Relaxed structures from a DFT study of the etch step *OH + *OH → *O + H2O(g) (H2O forming from OH and a neighbouring OH; once the site has reacted with 2 HF) on bare tetragonal SrTiO3(001), TiO2-ended

They can include metastable forms and reference structures, such as a clean host or a free molecule. Learned potentials proposed many of the starting structures, and made any amorphous part.

A slab (F2O63Sr16Ti24), relaxed in r2SCAN+rVV10 with the first 40 atoms held:
105
Lattice="11.0046 0 0 0 11.0046 0 0 0 22.5" pbc="T T F"
O 1.37 1.44 6.02
O 4.11 1.43 6.01
O 6.87 1.44 6.02
O 9.62 1.43 6.01
O 1.38 4.19 6.01
O 4.13 4.18 6
O 6.88 4.19 6.01
O 9.64 4.18 6
O 1.37 6.94 6.02
O 4.11 6.93 6.01
O 6.87 6.94 6.02
O 9.62 6.93 6.01
O 1.38 9.69 6.01
O 4.13 9.68 6
O 6.88 9.69 6.01
O 9.64 9.68 6
Ti 2.75 2.67 6.09
Ti 8.25 2.67 6.09
Ti 5.5 5.42 6.09
Ti 11 5.42 6.09
Ti 2.75 8.17 6.09
Ti 8.25 8.17 6.09
Ti 5.5 10.92 6.09
Ti 11 10.92 6.09
Sr 0 2.71 7.84
Sr 5.5 2.71 7.84
Sr 2.74 5.46 7.84
Sr 8.24 5.46 7.84
Sr 0 8.21 7.84
Sr 5.5 8.21 7.84
Sr 2.74 10.96 7.84
Sr 8.24 10.96 7.84
O 5.49 0.02 7.94
O 10.99 0.02 7.94
O 2.76 2.79 7.94
O 8.26 2.79 7.94
O 5.49 5.52 7.94
O 10.99 5.52 7.94
O 2.76 8.29 7.94
O 8.26 8.29 7.94
O 1.499 1.294 9.876
O 6.991 1.304 9.878
O 4.246 1.522 9.886
O 9.735 1.533 9.906
Ti 2.742 2.668 9.884
Ti 8.246 2.675 9.889
O 1.257 4.042 9.906
O 6.76 4.058 9.916
O 4.014 4.277 9.907
O 9.505 4.279 9.895
Ti 5.475 5.448 9.88
Ti 10.972 5.421 9.889
O 1.492 6.785 9.888
O 6.99 6.801 9.875
O 4.244 7.026 9.87
O 9.743 7.019 9.905
Ti 2.729 8.181 9.881
Ti 8.261 8.2 9.889
O 1.279 9.528 9.914
O 6.763 9.551 9.896
O 4.021 9.775 9.933
O 9.501 9.762 9.911
Ti 5.483 10.935 9.895
Ti 10.982 10.938 9.99
O 0.01 0.023 11.836
O 2.776 2.762 11.84
O 8.24 8.239 11.85
O 5.543 0.054 11.853
Sr 5.451 2.731 11.904
O 8.252 2.777 11.864
Sr 2.697 5.442 11.9
Sr 8.221 5.519 11.892
O 10.996 5.498 11.856
O 5.491 5.568 11.853
O 2.787 8.208 11.856
Sr 10.978 8.243 11.947
Sr 5.494 8.254 11.905
Sr 2.699 10.97 11.937
Sr 10.985 2.682 11.954
Sr 8.284 10.989 11.983
O 1.404 1.387 13.713
F 9.649 1.381 13.718
Ti 2.657 2.719 13.689
Ti 8.106 2.839 13.697
Ti 5.413 5.503 13.683
Ti 10.915 5.477 13.695
Ti 2.742 8.147 13.683
Ti 8.167 8.25 13.698
O 4.179 9.649 13.739
O 9.687 9.627 13.718
Ti 5.424 11.003 13.692
O 4.175 1.388 13.786
O 6.954 1.419 13.824
O 1.429 4.123 13.768
O 9.678 4.081 13.813
O 4.183 4.158 13.758
O 6.905 4.178 13.763
O 1.422 6.88 13.777
O 4.166 6.906 13.839
O 6.915 6.901 13.791
O 9.671 6.85 13.782
O 1.437 9.608 13.758
O 6.936 9.647 13.774
Ti 0.086 10.805 14.008
F 0.005 0.028 15.77

A slab (F2O63Sr16Ti24), relaxed in r2SCAN+rVV10 with the first 40 atoms held:
105
Lattice="11.0046 0 0 0 11.0046 0 0 0 22.5" pbc="T T F"
O 1.37 1.44 6.02
O 4.11 1.43 6.01
O 6.87 1.44 6.02
O 9.62 1.43 6.01
O 1.38 4.19 6.01
O 4.13 4.18 6
O 6.88 4.19 6.01
O 9.64 4.18 6
O 1.37 6.94 6.02
O 4.11 6.93 6.01
O 6.87 6.94 6.02
O 9.62 6.93 6.01
O 1.38 9.69 6.01
O 4.13 9.68 6
O 6.88 9.69 6.01
O 9.64 9.68 6
Ti 2.75 2.67 6.09
Ti 8.25 2.67 6.09
Ti 5.5 5.42 6.09
Ti 11 5.42 6.09
Ti 2.75 8.17 6.09
Ti 8.25 8.17 6.09
Ti 5.5 10.92 6.09
Ti 11 10.92 6.09
Sr 0 2.71 7.84
Sr 5.5 2.71 7.84
Sr 2.74 5.46 7.84
Sr 8.24 5.46 7.84
Sr 0 8.21 7.84
Sr 5.5 8.21 7.84
Sr 2.74 10.96 7.84
Sr 8.24 10.96 7.84
O 5.49 0.02 7.94
O 10.99 0.02 7.94
O 2.76 2.79 7.94
O 8.26 2.79 7.94
O 5.49 5.52 7.94
O 10.99 5.52 7.94
O 2.76 8.29 7.94
O 8.26 8.29 7.94
O 1.504 1.297 9.889
O 6.988 1.298 9.886
O 4.248 1.529 9.881
O 9.739 1.525 9.896
Ti 2.746 2.676 9.885
Ti 8.251 2.68 9.888
O 1.269 4.044 9.893
O 6.767 4.055 9.894
O 4.021 4.277 9.932
O 9.517 4.271 9.908
Ti 10.989 5.42 9.893
Ti 5.478 5.455 9.88
O 1.487 6.788 9.875
O 6.988 6.801 9.853
O 4.241 7.019 9.888
O 9.736 7.015 9.912
Ti 2.715 8.199 9.884
Ti 8.256 8.186 9.883
O 1.273 9.528 9.893
O 6.755 9.554 9.903
O 4.012 9.777 9.924
O 9.499 9.755 9.93
Ti 5.475 10.939 9.89
Ti 10.973 10.946 9.99
O 0.022 0.012 11.835
O 8.238 2.761 11.844
O 2.762 8.222 11.845
O 5.493 0.041 11.856
O 2.768 2.747 11.864
Sr 5.516 2.742 11.889
O 0.036 5.501 11.853
Sr 2.722 5.529 11.907
Sr 8.241 5.474 11.91
O 5.551 5.556 11.854
O 8.2 8.213 11.857
Sr 5.449 8.271 11.895
Sr 10.972 8.262 11.942
Sr 8.245 10.996 11.949
Sr 10.992 2.687 11.984
Sr 2.675 10.987 11.95
Ti 5.404 0.006 13.692
O 9.649 1.336 13.723
F 1.399 1.364 13.73
Ti 8.168 2.743 13.692
Ti 2.845 2.897 13.692
O 4.188 4.107 13.745
Ti 10.919 5.498 13.693
Ti 5.502 5.591 13.683
Ti 2.648 8.262 13.692
Ti 8.153 8.255 13.686
O 1.407 9.616 13.711
O 9.62 9.575 13.741
O 4.106 1.35 13.823
O 6.895 1.373 13.78
O 1.438 4.074 13.812
O 6.922 4.114 13.773
O 9.685 4.102 13.761
O 4.173 6.843 13.783
O 9.659 6.845 13.76
O 1.42 6.867 13.788
O 6.91 6.852 13.846
O 4.166 9.615 13.754
O 6.902 9.606 13.771
Ti 10.816 10.916 14.006
F 0.027 10.989 15.771

A slab (F2O63Sr16Ti24), relaxed in r2SCAN+rVV10 with the first 40 atoms held:
105
Lattice="11.0046 0 0 0 11.0046 0 0 0 22.5" pbc="T T F"
O 1.368 1.44 6.019
O 4.113 1.425 6.011
O 6.871 1.44 6.019
O 9.615 1.425 6.011
O 1.376 4.192 6.007
O 4.133 4.176 6
O 6.878 4.192 6.007
O 9.636 4.176 6
O 1.368 6.943 6.019
O 4.113 6.928 6.011
O 6.871 6.943 6.019
O 9.615 6.928 6.011
O 1.376 9.694 6.007
O 4.133 9.679 6
O 6.878 9.694 6.007
O 9.636 9.679 6
Ti 2.747 2.672 6.094
Ti 8.249 2.672 6.094
Ti 5.495 5.42 6.092
Ti 10.997 5.42 6.092
Ti 2.747 8.175 6.094
Ti 8.249 8.175 6.094
Ti 5.495 10.922 6.092
Ti 10.997 10.922 6.092
Sr -0.001 2.709 7.84
Sr 5.502 2.709 7.84
Sr 2.739 5.46 7.839
Sr 8.241 5.46 7.839
Sr -0.001 8.211 7.84
Sr 5.502 8.211 7.84
Sr 2.739 10.963 7.839
Sr 8.241 10.963 7.839
O 5.492 0.015 7.94
O 10.994 0.015 7.94
O 2.755 2.787 7.94
O 8.258 2.787 7.94
O 5.492 5.518 7.94
O 10.994 5.518 7.94
O 2.755 8.29 7.94
O 8.258 8.29 7.94
O 1.501 1.299 9.899
O 6.987 1.296 9.891
O 4.248 1.539 9.881
O 9.736 1.528 9.89
Ti 2.763 2.668 9.889
Ti 8.264 2.666 9.887
O 1.26 4.043 9.896
O 6.757 4.053 9.897
O 4.011 4.285 9.922
O 9.513 4.273 9.9
Ti 5.494 5.441 9.879
Ti 11.001 5.414 9.888
O 1.485 6.787 9.881
O 6.985 6.797 9.857
O 4.235 7.03 9.891
O 9.734 7.017 9.912
Ti 2.736 8.192 9.888
Ti 8.269 8.18 9.884
O 1.259 9.526 9.898
O 6.742 9.548 9.911
O 3.996 9.785 9.922
O 9.486 9.76 9.923
Ti 5.482 10.925 9.895
Ti 10.99 10.929 9.991
O 10.999 0.028 11.837
O 8.229 2.785 11.841
O 5.476 0.057 11.856
Sr 0.006 2.666 11.948
Sr 5.547 2.715 11.9
O 2.755 2.773 11.866
Sr 8.273 5.448 11.894
O 0.013 5.508 11.855
Sr 2.748 5.503 11.899
O 5.524 5.569 11.854
O 2.739 8.238 11.85
Sr 5.479 8.238 11.916
O 8.191 8.224 11.857
Sr 8.265 10.96 11.943
Sr 0.006 8.238 11.953
Sr 2.693 10.972 11.984
F 1.349 1.416 13.729
O 9.601 1.397 13.707
Ti 8.267 2.652 13.688
Ti 2.902 2.841 13.695
Ti 0.004 5.405 13.691
Ti 5.588 5.506 13.683
Ti 2.738 8.166 13.698
Ti 8.249 8.157 13.686
O 9.584 9.606 13.748
O 1.343 9.667 13.728
Ti 5.492 10.925 13.695
O 4.054 1.423 13.829
O 6.851 1.446 13.778
O 1.362 4.126 13.805
O 4.124 4.17 13.757
O 6.858 4.201 13.769
O 9.628 4.154 13.768
O 1.343 6.912 13.788
O 4.082 6.906 13.783
O 6.819 6.938 13.844
O 9.573 6.89 13.766
O 4.111 9.669 13.759
O 6.852 9.688 13.763
Ti 10.914 10.816 14.007
F 10.98 0.038 15.771
